Relaxed surfaces of Ta2VO6 (P42/mnm)

Miller indices refer to the conventional cell with roughly a = 4.7 Å, c = 9.1 Å. A slab's termination, or an adsorbate's site, needn't be the most stable one. Unless it was free, the lattice is the bulk crystal's, which may come from another functional.

A (110) slab with OH added as an adsorbate (1 H, 73 O, 24 Ta and 12 V atoms, net moment 0.1 μB), relaxed in r2SCAN with the first 66 atoms held:
110
Lattice="9.0989 0 0 0 13.4992 0 0 0 24.4051" pbc="T T F"
O 4.549 3.375 6.277
O 4.549 10.125 6.277
O 1.487 3.374 6.359
O 7.612 3.374 6.359
O 1.487 10.124 6.359
O 7.612 10.124 6.359
O 0 1.235 7.44
O 2.925 1.32 7.353
O 6.174 1.32 7.353
Ta 3.004 3.372 7.429
Ta 6.095 3.372 7.429
O 2.924 5.425 7.359
O 6.175 5.425 7.359
O 0 5.513 7.442
O 0 7.985 7.44
O 2.925 8.07 7.353
O 6.174 8.07 7.353
Ta 3.004 10.122 7.429
Ta 6.095 10.122 7.429
O 2.924 12.175 7.359
O 6.175 12.175 7.359
O 0 12.262 7.442
V 0 3.373 7.492
V 4.549 6.747 7.499
V 0 10.123 7.492
V 4.549 13.497 7.499
Ta 1.558 -0.001 7.771
Ta 7.541 -0.001 7.771
Ta 1.558 6.749 7.771
Ta 7.541 6.749 7.771
O 4.549 3.371 8.828
O 4.549 10.12 8.828
O 1.587 3.372 8.936
O 7.512 3.372 8.936
O 1.587 10.121 8.936
O 7.512 10.121 8.936
O 4.549 0.004 9.432
O 4.549 6.753 9.432
O 1.568 0.002 9.588
O 7.531 0.002 9.588
O 1.568 6.752 9.588
O 7.531 6.752 9.588
O 2.952 4.779 10.946
O 6.147 4.779 10.946
O 2.952 11.529 10.946
O 6.147 11.529 10.946
V 0 0 10.952
Ta 3.246 0.001 10.953
Ta 5.853 0.001 10.953
O 2.952 1.972 10.958
O 6.147 1.972 10.958
O 0 2.105 10.954
Ta 1.559 3.376 10.952
V 4.549 3.375 10.952
Ta 7.54 3.376 10.952
O 0 4.646 10.952
V 0 6.75 10.952
Ta 3.246 6.751 10.953
Ta 5.853 6.751 10.953
O 2.952 8.722 10.958
O 6.147 8.722 10.958
O 0 8.855 10.954
Ta 1.559 10.126 10.952
V 4.549 10.125 10.952
Ta 7.54 10.126 10.952
O 0 11.395 10.952
O 7.55 0.018 12.331
O 1.567 6.747 12.309
O 7.532 6.741 12.304
O 1.575 13.481 12.25
O 4.548 6.741 12.472
O 4.539 13.47 12.456
O 1.579 3.4 12.946
O 7.526 3.432 12.937
O 1.58 10.111 12.948
O 7.519 10.085 12.942
O 4.513 3.424 13.026
O 4.531 10.093 13.035
Ta 1.516 0.006 14.074
Ta 7.535 6.729 14.128
Ta 1.557 6.753 14.134
O 0.077 1.276 14.281
O 6.074 1.367 14.286
Ta 7.514 13.469 14.313
Ta 6.082 3.331 14.417
V 9.093 3.367 14.378
V 4.542 6.737 14.404
Ta 6.087 10.11 14.444
V 9.095 10.115 14.389
O 6.106 12.125 14.407
O 0.045 12.23 14.351
V 4.543 13.493 14.358
O 2.941 1.314 14.493
Ta 2.994 3.357 14.459
O 6.176 5.42 14.539
O 9.095 5.507 14.469
O 9.092 7.978 14.462
O 2.917 8.069 14.536
O 6.172 8.053 14.535
Ta 2.997 10.153 14.463
O 2.939 12.178 14.517
O 2.91 5.424 14.551
O 7.591 3.291 15.509
O 1.475 3.353 15.524
O 1.481 10.122 15.526
O 7.601 10.139 15.511
O 4.548 3.364 15.588
O 4.546 10.104 15.599
O 7.573 0.235 16.215
H 7.712 1.06 16.687

A (110) slab (72 O, 24 Ta and 12 V atoms), relaxed in r2SCAN with the first 66 atoms held:
108
Lattice="9.0989 0 0 0 13.4992 0 0 0 24.4051" pbc="T T F"
O 4.549 3.375 6.277
O 4.549 10.125 6.277
O 1.487 3.374 6.359
O 7.612 3.374 6.359
O 1.487 10.124 6.359
O 7.612 10.124 6.359
O 0 1.235 7.44
O 2.925 1.32 7.353
O 6.174 1.32 7.353
Ta 3.004 3.372 7.429
Ta 6.095 3.372 7.429
O 2.924 5.425 7.359
O 6.175 5.425 7.359
O 0 5.513 7.442
O 0 7.985 7.44
O 2.925 8.07 7.353
O 6.174 8.07 7.353
Ta 3.004 10.122 7.429
Ta 6.095 10.122 7.429
O 2.924 12.175 7.359
O 6.175 12.175 7.359
O 0 12.262 7.442
V 0 3.373 7.492
V 4.549 6.747 7.499
V 0 10.123 7.492
V 4.549 13.497 7.499
Ta 1.558 -0.001 7.771
Ta 7.541 -0.001 7.771
Ta 1.558 6.749 7.771
Ta 7.541 6.749 7.771
O 4.549 3.371 8.828
O 4.549 10.12 8.828
O 1.587 3.372 8.936
O 7.512 3.372 8.936
O 1.587 10.121 8.936
O 7.512 10.121 8.936
O 4.549 0.004 9.432
O 4.549 6.753 9.432
O 1.568 0.002 9.588
O 7.531 0.002 9.588
O 1.568 6.752 9.588
O 7.531 6.752 9.588
O 2.952 4.779 10.946
O 6.147 4.779 10.946
O 2.952 11.529 10.946
O 6.147 11.529 10.946
V 0 0 10.952
Ta 3.246 0.001 10.953
Ta 5.853 0.001 10.953
O 2.952 1.972 10.958
O 6.147 1.972 10.958
O 0 2.105 10.954
Ta 1.559 3.376 10.952
V 4.549 3.375 10.952
Ta 7.54 3.376 10.952
O 0 4.646 10.952
V 0 6.75 10.952
Ta 3.246 6.751 10.953
Ta 5.853 6.751 10.953
O 2.952 8.722 10.958
O 6.147 8.722 10.958
O 0 8.855 10.954
Ta 1.559 10.126 10.952
V 4.549 10.125 10.952
Ta 7.54 10.126 10.952
O 0 11.395 10.952
O 1.567 6.748 12.318
O 7.532 6.746 12.318
O 1.567 13.496 12.318
O 7.531 13.494 12.318
O 4.55 6.744 12.475
O 4.55 13.492 12.475
O 1.587 3.378 12.969
O 7.511 3.378 12.969
O 1.588 10.129 12.969
O 7.511 10.129 12.969
O 4.55 3.378 13.077
O 4.55 10.128 13.078
Ta 1.559 0 14.135
Ta 7.541 0 14.135
Ta 1.558 6.75 14.135
Ta 7.541 6.75 14.135
V 0.002 3.373 14.412
V 4.55 6.748 14.409
V 0.001 10.126 14.413
V 4.55 13.497 14.409
O 0.001 1.237 14.462
O 2.926 1.322 14.546
O 6.174 1.322 14.547
Ta 3.004 3.375 14.475
Ta 6.097 3.375 14.475
O 0 5.515 14.467
O 0.001 7.987 14.462
O 2.926 8.072 14.547
O 6.174 8.072 14.547
Ta 3.004 10.125 14.476
Ta 6.096 10.125 14.476
O 0.001 12.264 14.468
O 2.924 5.428 14.552
O 6.177 5.427 14.553
O 2.924 12.177 14.554
O 6.177 12.178 14.555
O 1.488 3.372 15.547
O 7.613 3.372 15.547
O 1.488 10.123 15.548
O 7.613 10.123 15.547
O 4.55 3.373 15.628
O 4.55 10.123 15.629

A (110) slab (72 O, 24 Ta and 12 V atoms), relaxed in HSE06+D4 with the first 66 atoms held:
108
Lattice="9.0989 0 0 0 13.4992 0 0 0 24.4051" pbc="T T F"
O 4.549 3.375 6.277
O 4.549 10.125 6.277
O 1.487 3.374 6.359
O 7.612 3.374 6.359
O 1.487 10.124 6.359
O 7.612 10.124 6.359
O 0 1.235 7.44
O 2.925 1.32 7.353
O 6.174 1.32 7.353
Ta 3.004 3.372 7.429
Ta 6.095 3.372 7.429
O 2.924 5.425 7.359
O 6.175 5.425 7.359
O 0 5.513 7.442
O 0 7.985 7.44
O 2.925 8.07 7.353
O 6.174 8.07 7.353
Ta 3.004 10.122 7.429
Ta 6.095 10.122 7.429
O 2.924 12.175 7.359
O 6.175 12.175 7.359
O 0 12.262 7.442
V 0 3.373 7.492
V 4.549 6.747 7.499
V 0 10.123 7.492
V 4.549 13.497 7.499
Ta 1.558 -0.001 7.771
Ta 7.541 -0.001 7.771
Ta 1.558 6.749 7.771
Ta 7.541 6.749 7.771
O 4.549 3.371 8.828
O 4.549 10.12 8.828
O 1.587 3.372 8.936
O 7.512 3.372 8.936
O 1.587 10.121 8.936
O 7.512 10.121 8.936
O 4.549 0.004 9.432
O 4.549 6.753 9.432
O 1.568 0.002 9.588
O 7.531 0.002 9.588
O 1.568 6.752 9.588
O 7.531 6.752 9.588
O 2.952 4.779 10.946
O 6.147 4.779 10.946
O 2.952 11.529 10.946
O 6.147 11.529 10.946
V 0 0 10.952
Ta 3.246 0.001 10.953
Ta 5.853 0.001 10.953
O 2.952 1.972 10.958
O 6.147 1.972 10.958
O 0 2.105 10.954
Ta 1.559 3.376 10.952
V 4.549 3.375 10.952
Ta 7.54 3.376 10.952
O 0 4.646 10.952
V 0 6.75 10.952
Ta 3.246 6.751 10.953
Ta 5.853 6.751 10.953
O 2.952 8.722 10.958
O 6.147 8.722 10.958
O 0 8.855 10.954
Ta 1.559 10.126 10.952
V 4.549 10.125 10.952
Ta 7.54 10.126 10.952
O 0 11.395 10.952
O 1.579 6.748 12.312
O 7.52 6.748 12.312
O 1.579 13.498 12.312
O 7.52 13.498 12.312
O 4.549 6.745 12.459
O 4.549 13.494 12.459
O 1.591 3.38 12.956
O 7.508 3.38 12.956
O 1.591 10.129 12.956
O 7.508 10.129 12.956
O 4.549 3.379 13.092
O 4.549 10.128 13.092
Ta 1.558 0.002 14.117
Ta 7.541 0.002 14.117
Ta 1.558 6.752 14.117
Ta 7.541 6.752 14.117
V 4.549 0.001 14.417
O 0 1.231 14.435
V 0 3.377 14.383
O 0 5.524 14.44
V 4.549 6.751 14.417
O 0 7.981 14.435
V 0 10.127 14.383
O 0 12.274 14.44
O 2.903 1.328 14.527
O 6.196 1.328 14.527
Ta 3.005 3.378 14.465
Ta 6.094 3.378 14.465
O 2.902 5.427 14.532
O 6.197 5.427 14.532
O 2.903 8.077 14.527
O 6.196 8.077 14.527
Ta 3.005 10.127 14.465
Ta 6.094 10.127 14.465
O 2.902 12.177 14.532
O 6.197 12.177 14.532
O 1.489 3.376 15.52
O 7.61 3.376 15.52
O 1.489 10.125 15.52
O 7.61 10.125 15.52
O 4.549 3.377 15.616
O 4.549 10.127 15.616

A (110) slab with OH added as an adsorbate (1 H, 73 O, 24 Ta and 12 V atoms, net moment 1 μB), relaxed in HSE06+D4 with the first 66 atoms held:
110
Lattice="9.0989 0 0 0 13.4992 0 0 0 24.4051" pbc="T T F"
O 4.549 3.375 6.277
O 4.549 10.125 6.277
O 1.487 3.374 6.359
O 7.612 3.374 6.359
O 1.487 10.124 6.359
O 7.612 10.124 6.359
O 0 1.235 7.44
O 2.925 1.32 7.353
O 6.174 1.32 7.353
Ta 3.004 3.372 7.429
Ta 6.095 3.372 7.429
O 2.924 5.425 7.359
O 6.175 5.425 7.359
O 0 5.513 7.442
O 0 7.985 7.44
O 2.925 8.07 7.353
O 6.174 8.07 7.353
Ta 3.004 10.122 7.429
Ta 6.095 10.122 7.429
O 2.924 12.175 7.359
O 6.175 12.175 7.359
O 0 12.262 7.442
V 0 3.373 7.492
V 4.549 6.747 7.499
V 0 10.123 7.492
V 4.549 13.497 7.499
Ta 1.558 -0.001 7.771
Ta 7.541 -0.001 7.771
Ta 1.558 6.749 7.771
Ta 7.541 6.749 7.771
O 4.549 3.371 8.828
O 4.549 10.12 8.828
O 1.587 3.372 8.936
O 7.512 3.372 8.936
O 1.587 10.121 8.936
O 7.512 10.121 8.936
O 4.549 0.004 9.432
O 4.549 6.753 9.432
O 1.568 0.002 9.588
O 7.531 0.002 9.588
O 1.568 6.752 9.588
O 7.531 6.752 9.588
O 2.952 4.779 10.946
O 6.147 4.779 10.946
O 2.952 11.529 10.946
O 6.147 11.529 10.946
V 0 0 10.952
Ta 3.246 0.001 10.953
Ta 5.853 0.001 10.953
O 2.952 1.972 10.958
O 6.147 1.972 10.958
O 0 2.105 10.954
Ta 1.559 3.376 10.952
V 4.549 3.375 10.952
Ta 7.54 3.376 10.952
O 0 4.646 10.952
V 0 6.75 10.952
Ta 3.246 6.751 10.953
Ta 5.853 6.751 10.953
O 2.952 8.722 10.958
O 6.147 8.722 10.958
O 0 8.855 10.954
Ta 1.559 10.126 10.952
V 4.549 10.125 10.952
Ta 7.54 10.126 10.952
O 0 11.395 10.952
O 1.643 13.482 12.236
O 7.419 0.011 12.304
O 1.581 6.745 12.311
O 7.514 6.74 12.304
O 4.533 13.489 12.383
O 4.547 6.741 12.457
O 1.584 3.393 12.933
O 7.505 3.426 12.924
O 1.585 10.117 12.934
O 7.501 10.092 12.928
O 4.499 3.415 13.06
O 4.519 10.103 13.067
Ta 1.507 0.006 14.056
Ta 7.527 6.73 14.114
Ta 1.544 6.753 14.12
O 0.046 1.261 14.216
O 6.074 1.367 14.273
V 9.08 3.36 14.341
O 0.02 12.243 14.296
Ta 7.496 13.477 14.299
Ta 6.065 3.333 14.413
O 9.086 5.513 14.442
V 4.536 6.737 14.418
O 9.085 7.973 14.433
Ta 6.073 10.113 14.439
V 9.084 10.122 14.354
O 6.109 12.129 14.387
V 4.518 13.493 14.367
O 2.895 1.312 14.481
Ta 2.985 3.37 14.459
O 2.879 5.419 14.547
O 6.19 5.413 14.528
O 2.887 8.072 14.528
O 6.185 8.06 14.52
Ta 2.99 10.139 14.46
O 2.894 12.177 14.498
O 1.458 3.341 15.497
O 7.58 3.277 15.482
O 1.467 10.128 15.5
O 7.591 10.149 15.484
O 4.535 3.355 15.589
O 4.536 10.113 15.598
O 7.563 0.232 16.19
H 7.646 1.064 16.659

A (110) slab with OH added as an adsorbate (1 H, 73 O, 24 Ta and 12 V atoms, net moment 1 μB), relaxed in r2SCAN+U with the first 36 atoms held:
110
Lattice="9.1494 0 0 0 13.5148 0 0 0 24.4269" pbc="T T F"
O 4.569 0 6.287
O 4.571 6.757 6.287
O 1.495 -0.001 6.37
O 1.497 6.756 6.372
O 7.646 6.755 6.37
O 7.644 13.513 6.372
O 2.915 2.049 7.369
O 6.227 2.05 7.37
O 2.915 4.701 7.363
O 6.226 4.701 7.363
Ta 3.018 6.753 7.435
Ta 6.128 6.755 7.435
O 2.915 8.807 7.37
O 6.227 8.807 7.368
O 2.915 11.459 7.362
O 6.225 11.459 7.364
Ta 3.012 13.511 7.436
Ta 6.121 13.512 7.434
O 9.146 2.142 7.458
V 4.571 3.375 7.483
O 9.146 4.61 7.457
V 9.147 6.754 7.511
O 9.146 8.9 7.46
V 4.571 10.132 7.482
O 9.145 11.367 7.457
V 9.143 13.512 7.509
Ta 1.559 3.375 7.782
Ta 7.583 3.377 7.782
Ta 1.559 10.133 7.782
Ta 7.583 10.135 7.783
O 4.571 6.752 8.824
O 4.573 13.509 8.824
O 1.598 6.752 8.949
O 7.543 6.753 8.948
O 1.6 13.51 8.948
O 7.545 13.511 8.949
O 4.573 10.137 9.447
O 4.569 3.377 9.465
O 1.597 3.378 9.594
O 7.543 3.377 9.594
O 1.584 10.136 9.595
O 7.56 10.135 9.595
V 9.144 3.379 10.94
Ta 7.584 0 10.956
O 9.148 1.259 10.956
O 2.948 1.411 10.973
O 6.193 1.41 10.968
Ta 3.267 3.377 10.988
Ta 5.871 3.378 10.988
O 2.947 5.345 10.973
O 6.195 5.341 10.975
O 9.145 5.497 10.954
Ta 1.56 6.757 10.961
V 4.571 6.752 10.961
Ta 7.583 6.758 10.962
O 9.144 8.018 10.96
O 2.951 8.166 10.954
O 6.191 8.167 10.956
Ta 3.266 10.134 10.963
Ta 5.879 10.134 10.964
V 9.147 10.135 10.964
O 2.952 12.101 10.96
O 6.197 12.102 10.963
O 9.145 12.252 10.959
Ta 1.561 13.511 10.964
V 4.574 13.511 10.959
O 1.553 3.398 12.315
O 7.583 3.367 12.317
O 1.584 10.133 12.333
O 7.561 10.137 12.335
O 4.567 3.368 12.526
O 4.573 10.131 12.481
O 1.59 6.77 12.973
O 7.544 6.763 12.97
O 1.595 13.494 12.969
O 7.554 13.509 12.976
O 4.565 6.771 13.091
O 4.59 13.489 13.089
Ta 1.569 3.38 14.126
Ta 7.597 3.376 14.127
Ta 1.562 10.136 14.146
Ta 7.588 10.136 14.148
V 0.012 0.002 14.415
O 2.953 2.054 14.403
V 9.138 6.753 14.413
V 4.573 10.133 14.447
Ta 3.037 0 14.468
O 0.007 2.144 14.453
O 6.237 2.055 14.533
O 9.141 4.612 14.455
O 2.921 4.707 14.499
O 6.187 4.683 14.472
Ta 3.009 6.754 14.486
Ta 6.111 6.76 14.477
O 9.145 8.902 14.473
O 0.001 11.37 14.476
Ta 6.143 13.511 14.479
V 4.589 3.381 14.59
O 2.914 8.811 14.563
O 6.232 8.806 14.557
O 2.918 11.465 14.556
O 6.23 11.46 14.57
O 1.523 0.04 15.541
O 1.491 6.749 15.547
O 7.63 6.719 15.541
O 4.58 0.02 15.624
O 7.656 0.007 15.551
O 4.568 6.761 15.625
O 4.423 3.295 16.4
H 4.915 2.616 16.876

A (110) slab with OH added as an adsorbate (1 H, 73 O, 24 Ta and 12 V atoms, net moment 1 μB), relaxed in r2SCAN+U with the first 36 atoms held:
110
Lattice="9.1494 0 0 0 13.5148 0 0 0 24.4269" pbc="T T F"
O 4.569 0 6.287
O 4.571 6.757 6.287
O 1.495 -0.001 6.37
O 1.497 6.756 6.372
O 7.646 6.755 6.37
O 7.644 13.513 6.372
O 2.915 2.049 7.369
O 6.227 2.05 7.37
O 2.915 4.701 7.363
O 6.226 4.701 7.363
Ta 3.018 6.753 7.435
Ta 6.128 6.755 7.435
O 2.915 8.807 7.37
O 6.227 8.807 7.368
O 2.915 11.459 7.362
O 6.225 11.459 7.364
Ta 3.012 13.511 7.436
Ta 6.121 13.512 7.434
O 9.146 2.142 7.458
V 4.571 3.375 7.483
O 9.146 4.61 7.457
V 9.147 6.754 7.511
O 9.146 8.9 7.46
V 4.571 10.132 7.482
O 9.145 11.367 7.457
V 9.143 13.512 7.509
Ta 1.559 3.375 7.782
Ta 7.583 3.377 7.782
Ta 1.559 10.133 7.782
Ta 7.583 10.135 7.783
O 4.571 6.752 8.824
O 4.573 13.509 8.824
O 1.598 6.752 8.949
O 7.543 6.753 8.948
O 1.6 13.51 8.948
O 7.545 13.511 8.949
O 4.573 10.138 9.447
O 4.569 3.379 9.464
O 1.597 3.378 9.594
O 7.544 3.377 9.594
O 1.584 10.136 9.595
O 7.56 10.136 9.595
V 9.145 3.379 10.94
Ta 7.583 0 10.956
O 9.148 1.259 10.955
O 2.949 1.411 10.972
O 6.193 1.411 10.967
Ta 3.267 3.378 10.989
Ta 5.871 3.379 10.987
O 2.947 5.344 10.973
O 6.196 5.341 10.976
O 9.145 5.497 10.955
Ta 1.56 6.758 10.962
V 4.571 6.751 10.961
Ta 7.583 6.758 10.962
O 9.144 8.019 10.959
O 2.951 8.167 10.954
O 6.19 8.167 10.955
Ta 3.266 10.135 10.963
Ta 5.879 10.135 10.964
V 9.147 10.136 10.963
O 2.952 12.102 10.961
O 6.197 12.103 10.964
O 9.145 12.253 10.96
Ta 1.56 13.512 10.964
V 4.574 13.511 10.959
O 1.553 3.395 12.316
O 7.583 3.365 12.317
O 1.584 10.134 12.332
O 7.561 10.137 12.334
O 4.57 3.37 12.527
O 4.573 10.131 12.481
O 1.591 6.771 12.973
O 7.545 6.765 12.97
O 1.595 13.497 12.969
O 7.554 13.512 12.976
O 4.566 6.772 13.091
O 4.59 13.492 13.09
Ta 1.568 3.382 14.127
Ta 7.596 3.377 14.126
Ta 1.562 10.137 14.146
Ta 7.588 10.137 14.147
V 0.011 0.004 14.415
O 2.953 2.058 14.413
V 9.139 6.755 14.412
V 4.573 10.134 14.447
Ta 3.036 0.001 14.471
O 0.006 2.145 14.455
O 6.236 2.057 14.535
O 9.141 4.614 14.453
O 2.92 4.709 14.498
O 6.188 4.685 14.469
Ta 3.011 6.756 14.486
Ta 6.113 6.76 14.476
O 9.146 8.903 14.473
O 0.001 11.372 14.474
Ta 6.142 13.512 14.48
V 4.585 3.382 14.591
O 2.914 8.812 14.563
O 6.233 8.807 14.557
O 2.919 11.466 14.555
O 6.231 11.461 14.569
O 1.522 0.038 15.541
O 1.492 6.749 15.547
O 7.631 6.72 15.541
O 4.58 0.019 15.625
O 7.656 0.008 15.551
O 4.569 6.762 15.625
O 4.441 3.323 16.403
H 5.002 2.715 16.898

A (110) slab with O added as an adsorbate (73 O, 24 Ta and 12 V atoms, net moment 2 μB), relaxed in r2SCAN+U with the first 36 atoms held:
109
Lattice="9.1494 0 0 0 13.5148 0 0 0 24.4269" pbc="T T F"
O 4.569 0 6.287
O 4.571 6.757 6.287
O 1.495 -0.001 6.37
O 1.497 6.756 6.372
O 7.646 6.755 6.37
O 7.644 13.513 6.372
O 2.915 2.049 7.369
O 6.227 2.05 7.37
O 2.915 4.701 7.363
O 6.226 4.701 7.363
Ta 3.018 6.753 7.435
Ta 6.128 6.755 7.435
O 2.915 8.807 7.37
O 6.227 8.807 7.368
O 2.915 11.459 7.362
O 6.225 11.459 7.364
Ta 3.012 13.511 7.436
Ta 6.121 13.512 7.434
O 9.146 2.142 7.458
V 4.571 3.375 7.483
O 9.146 4.61 7.457
V 9.147 6.754 7.511
O 9.146 8.9 7.46
V 4.571 10.132 7.482
O 9.145 11.367 7.457
V 9.143 13.512 7.509
Ta 1.559 3.375 7.782
Ta 7.583 3.377 7.782
Ta 1.559 10.133 7.782
Ta 7.583 10.135 7.783
O 4.571 6.752 8.824
O 4.573 13.509 8.824
O 1.598 6.752 8.949
O 7.543 6.753 8.948
O 1.6 13.51 8.948
O 7.545 13.511 8.949
O 4.571 10.136 9.448
O 4.571 3.38 9.466
O 1.596 3.376 9.593
O 7.546 3.377 9.593
O 1.583 10.136 9.595
O 7.56 10.135 9.595
V 9.146 3.375 10.938
O 9.146 1.257 10.954
O 2.948 1.41 10.969
O 6.195 1.41 10.969
Ta 3.274 3.377 10.993
Ta 5.868 3.377 10.993
O 2.947 5.344 10.973
O 6.195 5.344 10.973
O 9.145 5.493 10.954
Ta 1.56 6.754 10.957
V 4.571 6.753 10.96
Ta 7.582 6.754 10.959
O 9.145 8.015 10.962
O 2.947 8.167 10.956
O 6.194 8.166 10.956
Ta 3.265 10.133 10.965
Ta 5.878 10.133 10.965
V 9.146 10.133 10.964
O 2.95 12.101 10.963
O 6.193 12.101 10.963
O 9.146 12.251 10.962
Ta 1.561 13.512 10.961
V 4.571 13.511 10.959
Ta 7.582 13.512 10.956
O 1.552 3.373 12.317
O 7.59 3.373 12.316
O 1.582 10.131 12.336
O 7.56 10.131 12.336
O 4.571 3.372 12.528
O 4.571 10.124 12.483
O 1.595 6.753 12.972
O 7.548 6.753 12.972
O 1.595 13.503 12.972
O 7.547 13.503 12.973
O 4.571 6.771 13.087
O 4.571 13.483 13.088
Ta 1.56 3.369 14.124
Ta 7.583 3.371 14.123
Ta 1.557 10.127 14.149
Ta 7.585 10.129 14.148
V 9.146 -0.001 14.411
O 9.146 2.138 14.449
O 9.146 4.603 14.446
V 9.146 6.741 14.412
V 4.571 10.12 14.449
O 2.956 2.061 14.475
O 6.187 2.061 14.476
O 2.959 4.674 14.477
O 6.182 4.674 14.476
Ta 3.02 6.748 14.474
Ta 6.12 6.749 14.475
O 9.146 8.893 14.476
O 9.146 11.364 14.475
Ta 3.023 13.501 14.477
Ta 6.122 13.503 14.474
O 2.91 8.796 14.561
O 6.233 8.796 14.56
O 2.916 11.453 14.563
O 6.226 11.453 14.563
V 4.571 3.365 14.737
O 1.505 0.025 15.54
O 7.639 0.023 15.54
O 1.504 6.71 15.54
O 7.638 6.71 15.54
O 4.571 6.744 15.621
O 4.572 13.512 15.621
O 4.571 3.366 16.311

A (110) slab with O2H added as an adsorbate (1 H, 74 O, 24 Ta and 12 V atoms, net moment 1 μB), relaxed in r2SCAN+U with the first 36 atoms held:
111
Lattice="9.1494 0 0 0 13.5148 0 0 0 24.4269" pbc="T T F"
O 4.569 0 6.287
O 4.571 6.757 6.287
O 1.495 -0.001 6.37
O 1.497 6.756 6.372
O 7.646 6.755 6.37
O 7.644 13.513 6.372
O 2.915 2.049 7.369
O 6.227 2.05 7.37
O 2.915 4.701 7.363
O 6.226 4.701 7.363
Ta 3.018 6.753 7.435
Ta 6.128 6.755 7.435
O 2.915 8.807 7.37
O 6.227 8.807 7.368
O 2.915 11.459 7.362
O 6.225 11.459 7.364
Ta 3.012 13.511 7.436
Ta 6.121 13.512 7.434
O 9.146 2.142 7.458
V 4.571 3.375 7.483
O 9.146 4.61 7.457
V 9.147 6.754 7.511
O 9.146 8.9 7.46
V 4.571 10.132 7.482
O 9.145 11.367 7.457
V 9.143 13.512 7.509
Ta 1.559 3.375 7.782
Ta 7.583 3.377 7.782
Ta 1.559 10.133 7.782
Ta 7.583 10.135 7.783
O 4.571 6.752 8.824
O 4.573 13.509 8.824
O 1.598 6.752 8.949
O 7.543 6.753 8.948
O 1.6 13.51 8.948
O 7.545 13.511 8.949
O 4.576 10.137 9.447
O 4.552 3.377 9.466
O 1.595 3.376 9.597
O 7.56 3.378 9.595
O 1.582 10.135 9.595
O 7.558 10.135 9.595
O 2.954 8.168 10.947
O 9.139 12.25 10.948
Ta 7.584 -0.001 10.957
O -0.001 1.258 10.959
O 2.946 1.408 10.985
O 6.193 1.412 10.958
V 0.003 3.379 10.969
Ta 3.254 3.377 11.004
Ta 5.876 3.378 10.967
O 2.944 5.344 10.987
O 6.195 5.341 10.961
O 9.146 5.498 10.96
Ta 1.558 6.761 10.96
V 4.573 6.754 10.956
Ta 7.583 6.757 10.961
O 9.139 8.019 10.953
O 6.193 8.167 10.956
Ta 3.267 10.135 10.962
Ta 5.879 10.134 10.967
V 9.142 10.135 10.962
O 2.953 12.101 10.953
O 6.2 12.101 10.961
Ta 1.556 13.508 10.958
V 4.578 13.507 10.95
O 7.565 3.38 12.334
O 1.58 10.135 12.327
O 7.559 10.139 12.342
O 1.538 3.39 12.362
O 4.61 3.37 12.512
O 4.572 10.134 12.483
O 7.555 0.008 12.981
O 1.58 6.81 12.962
O 7.541 6.751 12.976
O 1.572 13.451 12.957
O 4.592 6.798 13.08
O 4.613 13.457 13.071
Ta 7.579 3.391 14.145
Ta 1.553 10.138 14.14
O 2.981 2.01 14.214
Ta 1.575 3.376 14.197
Ta 7.582 10.143 14.156
O 2.962 4.74 14.329
V 0.009 0.016 14.422
V 9.143 6.752 14.414
Ta 3.041 13.505 14.42
Ta 6.137 0.015 14.483
O 6.183 2.077 14.535
O 9.13 2.154 14.486
V 4.495 3.377 14.512
O 9.128 4.618 14.465
O 6.154 4.677 14.539
Ta 3.02 6.774 14.455
Ta 6.117 6.757 14.483
O 9.145 8.906 14.479
V 4.576 10.141 14.45
O -0.001 11.377 14.487
O 2.913 8.822 14.561
O 6.233 8.81 14.571
O 2.909 11.464 14.555
O 6.234 11.47 14.58
O 1.546 0.103 15.533
O 1.512 6.716 15.532
O 7.639 6.727 15.545
O 4.562 0.019 15.604
O 7.654 0.029 15.554
O 4.558 6.76 15.618
O 3.994 3.215 16.311
O 2.518 3.279 16.423
H 2.345 2.448 16.895
